Relaxed structures: Fm-3m Al(110) on R-3m TlSbTe2(10-14)

11 cells of Al(110) on 3 of TlSbTe2(10-14), with [3-3-2] along [20-2-1]; the film is strained by +1.2% and −0.3% in the plane and −0.1% along its normal. The learned potential PET-MAD placed the film on the substrate, for up to three pairs of terminations. DFT then relaxed up to 6 Å on each side of the interface, with the rest of the substrate held and the rest of the film rigid, and the same atoms of each slab alone.

The interface (Al99Sb21Te42Tl21), relaxed in r2SCAN+rVV10:
183
Lattice="0 9.302 0 -13.3457 0 0 0 0 48" pbc="T T F"
Te -11.13 8.529 7.44
Te -6.682 8.529 7.44
Te -2.233 8.529 7.44
Tl -8.901 5.963 7.47
Tl -4.453 5.963 7.47
Tl -0.004 5.963 7.47
Sb -8.899 1.208 7.722
Sb -4.45 1.208 7.722
Sb -0.002 1.208 7.722
Te -11.131 3.542 7.687
Te -6.682 3.542 7.687
Te -2.234 3.542 7.687
Te -8.904 1.358 10.573
Te -4.455 1.358 10.573
Te -0.007 1.358 10.573
Sb -11.129 3.582 10.604
Sb -6.681 3.582 10.604
Sb -2.232 3.582 10.604
Tl -11.124 8.142 10.724
Tl -6.676 8.142 10.724
Tl -2.227 8.142 10.724
Te -8.902 5.654 10.799
Te -4.454 5.654 10.799
Te -0.005 5.654 10.799
Te -11.121 3.304 13.831
Te -6.673 3.304 13.831
Te -2.224 3.304 13.831
Tl -8.897 0.792 13.954
Tl -4.449 0.792 13.954
Tl 0 0.792 13.954
Sb -8.897 5.443 13.954
Sb -4.449 5.443 13.954
Sb 0 5.443 13.954
Te -11.121 7.583 14.077
Te -6.673 7.583 14.077
Te -2.224 7.583 14.077
Te -8.897 5.431 17.043
Te -4.449 5.431 17.043
Te 0 5.431 17.043
Tl -11.121 2.92 17.166
Tl -6.673 2.92 17.166
Tl -2.224 2.92 17.166
Sb -11.121 7.571 17.166
Sb -6.673 7.571 17.166
Sb -2.224 7.571 17.166
Te -8.897 0.408 17.289
Te -4.449 0.408 17.289
Te 0 0.408 17.289
Te -11.121 7.558 20.255
Te -6.673 7.558 20.255
Te -2.224 7.558 20.255
Sb -8.897 0.396 20.378
Sb -4.449 0.396 20.378
Sb 0 0.396 20.378
Tl -8.897 5.047 20.378
Tl -4.449 5.047 20.378
Tl 0 5.047 20.378
Te -11.121 2.536 20.501
Te -6.673 2.536 20.501
Te -2.224 2.536 20.501
Te -13.329 0.382 23.497
Te -8.902 0.392 23.503
Te -4.422 0.384 23.498
Sb -11.147 2.538 23.492
Sb -6.665 2.539 23.491
Sb -2.211 2.541 23.513
Te -13.335 4.672 23.547
Tl -11.081 7.148 23.52
Tl -2.224 7.155 23.522
Te -8.878 4.649 23.554
Te -4.444 4.646 23.596
Tl -6.657 7.146 23.645
Te -2.037 2.369 26.598
Te -6.632 2.343 26.744
Te -11.215 2.519 26.771
Sb -8.828 4.458 26.822
Sb -0.026 4.671 26.783
Tl -4.405 9.227 26.83
Sb -4.25 4.227 26.916
Te -10.969 6.604 26.88
Te -2.256 6.735 26.871
Tl -13.202 9.111 26.914
Tl -9.043 9.27 26.916
Te -6.626 6.693 27.148
Al -7.564 1.562 29.395
Al -12.36 2.388 29.431
Al -1.679 7.457 29.425
Al -2.8 0.724 29.46
Al -4.013 3.255 29.522
Al -0.333 4.887 29.542
Al -5.3 5.78 29.524
Al -10.19 6.622 29.492
Al -6.508 8.303 29.473
Al -11.298 9.159 29.55
Al -8.867 4.089 29.558
Al -0.385 0.284 30.771
Al -5.224 1.113 30.811
Al -10.027 1.945 30.833
Al -1.547 2.794 30.802
Al -6.439 3.664 30.843
Al -2.804 5.349 30.839
Al -12.569 7.056 30.819
Al -4.068 7.884 30.777
Al -8.886 8.727 30.787
Al -11.282 4.492 30.866
Al -7.708 6.216 30.882
Al -2.813 0.686 32.258
Al -7.645 1.51 32.265
Al -12.505 2.366 32.284
Al -4.016 3.237 32.286
Al -8.87 4.071 32.314
Al -0.38 4.91 32.298
Al -5.234 5.777 32.315
Al -10.106 6.631 32.315
Al -1.608 7.483 32.28
Al -6.449 8.321 32.298
Al -11.31 9.158 32.295
Al -0.382 0.275 33.679
Al -5.23 1.122 33.687
Al -10.086 1.953 33.683
Al -1.595 2.8 33.667
Al -6.446 3.644 33.679
Al -11.304 4.494 33.686
Al -2.801 5.343 33.677
Al -7.655 6.197 33.692
Al -12.519 7.042 33.682
Al -4.017 7.893 33.679
Al -8.868 8.736 33.689
Al -2.809 0.695 35.094
Al -7.662 1.54 35.094
Al -12.515 2.386 35.094
Al -4.022 3.232 35.094
Al -8.875 4.077 35.094
Al -0.383 4.923 35.094
Al -5.236 5.769 35.094
Al -10.089 6.614 35.094
Al -1.596 7.46 35.094
Al -6.449 8.305 35.094
Al -11.302 9.151 35.094
Al -0.384 0.27 36.529
Al -5.237 1.115 36.529
Al -10.09 1.961 36.529
Al -1.597 2.807 36.529
Al -6.45 3.652 36.529
Al -11.303 4.498 36.529
Al -2.811 5.343 36.529
Al -7.664 6.189 36.529
Al -12.517 7.035 36.529
Al -4.024 7.88 36.529
Al -8.877 8.726 36.529
Al -2.809 0.691 37.894
Al -7.662 1.537 37.894
Al -12.515 2.382 37.894
Al -4.022 3.228 37.894
Al -8.876 4.074 37.894
Al -0.383 4.919 37.894
Al -5.236 5.765 37.894
Al -10.089 6.611 37.894
Al -1.596 7.456 37.894
Al -6.449 8.302 37.894
Al -11.302 9.148 37.894
Al -0.382 0.265 39.361
Al -5.235 1.111 39.361
Al -10.088 1.956 39.361
Al -1.595 2.802 39.361
Al -6.448 3.648 39.361
Al -11.301 4.493 39.361
Al -2.808 5.339 39.361
Al -7.661 6.184 39.361
Al -12.514 7.03 39.361
Al -4.021 7.876 39.361
Al -8.874 8.721 39.361
Al -2.806 0.686 40.666
Al -7.659 1.531 40.666
Al -12.512 2.377 40.666
Al -4.02 3.223 40.666
Al -8.873 4.068 40.666
Al -0.38 4.914 40.666
Al -5.233 5.759 40.666
Al -10.086 6.605 40.666
Al -1.593 7.451 40.666
Al -6.446 8.296 40.666
Al -11.299 9.142 40.666

The strained slab of Fm-3m Al(110) alone (Al99), relaxed in r2SCAN+rVV10:
99
Lattice="0 9.302 0 -13.3457 0 0 0 0 25.6" pbc="T T F"
Al -2.781 0.682 7.174
Al -7.634 1.527 7.174
Al -12.487 2.373 7.174
Al -3.994 3.219 7.174
Al -8.847 4.064 7.174
Al -0.354 4.91 7.174
Al -5.207 5.755 7.174
Al -10.06 6.601 7.174
Al -1.567 7.447 7.174
Al -6.42 8.292 7.174
Al -11.273 9.138 7.174
Al -0.354 0.259 8.52
Al -5.207 1.105 8.52
Al -10.06 1.951 8.52
Al -1.568 2.796 8.52
Al -6.421 3.642 8.52
Al -11.274 4.487 8.52
Al -2.781 5.333 8.52
Al -7.634 6.179 8.52
Al -12.487 7.024 8.52
Al -3.994 7.87 8.52
Al -8.847 8.716 8.52
Al -2.781 0.683 9.967
Al -7.634 1.528 9.967
Al -12.487 2.374 9.967
Al -3.994 3.22 9.967
Al -8.847 4.065 9.967
Al -0.354 4.911 9.967
Al -5.207 5.756 9.967
Al -10.06 6.602 9.967
Al -1.567 7.448 9.967
Al -6.42 8.293 9.967
Al -11.273 9.139 9.967
Al -0.354 0.261 11.37
Al -5.207 1.106 11.37
Al -10.06 1.952 11.37
Al -1.568 2.798 11.37
Al -6.421 3.643 11.37
Al -11.274 4.489 11.37
Al -2.781 5.335 11.37
Al -7.634 6.18 11.37
Al -12.487 7.026 11.37
Al -3.994 7.872 11.37
Al -8.847 8.717 11.37
Al -2.781 0.685 12.794
Al -7.634 1.53 12.794
Al -12.487 2.376 12.794
Al -3.994 3.222 12.794
Al -8.847 4.067 12.794
Al -0.354 4.913 12.794
Al -5.207 5.758 12.794
Al -10.06 6.604 12.794
Al -1.567 7.45 12.794
Al -6.42 8.295 12.794
Al -11.274 9.141 12.794
Al -0.356 0.26 14.229
Al -5.209 1.105 14.229
Al -10.062 1.951 14.229
Al -1.569 2.796 14.229
Al -6.422 3.642 14.229
Al -11.275 4.488 14.229
Al -2.782 5.333 14.229
Al -7.635 6.179 14.229
Al -12.488 7.025 14.229
Al -3.995 7.87 14.229
Al -8.848 8.716 14.229
Al -2.781 0.681 15.594
Al -7.634 1.527 15.594
Al -12.487 2.372 15.594
Al -3.994 3.218 15.594
Al -8.847 4.064 15.594
Al -0.355 4.909 15.594
Al -5.207 5.755 15.594
Al -10.06 6.601 15.594
Al -1.568 7.446 15.594
Al -6.421 8.292 15.594
Al -11.274 9.137 15.594
Al -0.353 0.255 17.061
Al -5.206 1.101 17.061
Al -10.059 1.946 17.061
Al -1.567 2.792 17.061
Al -6.42 3.638 17.061
Al -11.273 4.483 17.061
Al -2.78 5.329 17.061
Al -7.633 6.175 17.061
Al -12.486 7.02 17.061
Al -3.993 7.866 17.061
Al -8.846 8.711 17.061
Al -2.778 0.676 18.366
Al -7.631 1.521 18.366
Al -12.484 2.367 18.366
Al -3.991 3.212 18.366
Al -8.844 4.058 18.366
Al -0.351 4.904 18.366
Al -5.205 5.749 18.366
Al -10.057 6.595 18.366
Al -1.565 7.441 18.366
Al -6.418 8.286 18.366
Al -11.271 9.132 18.366
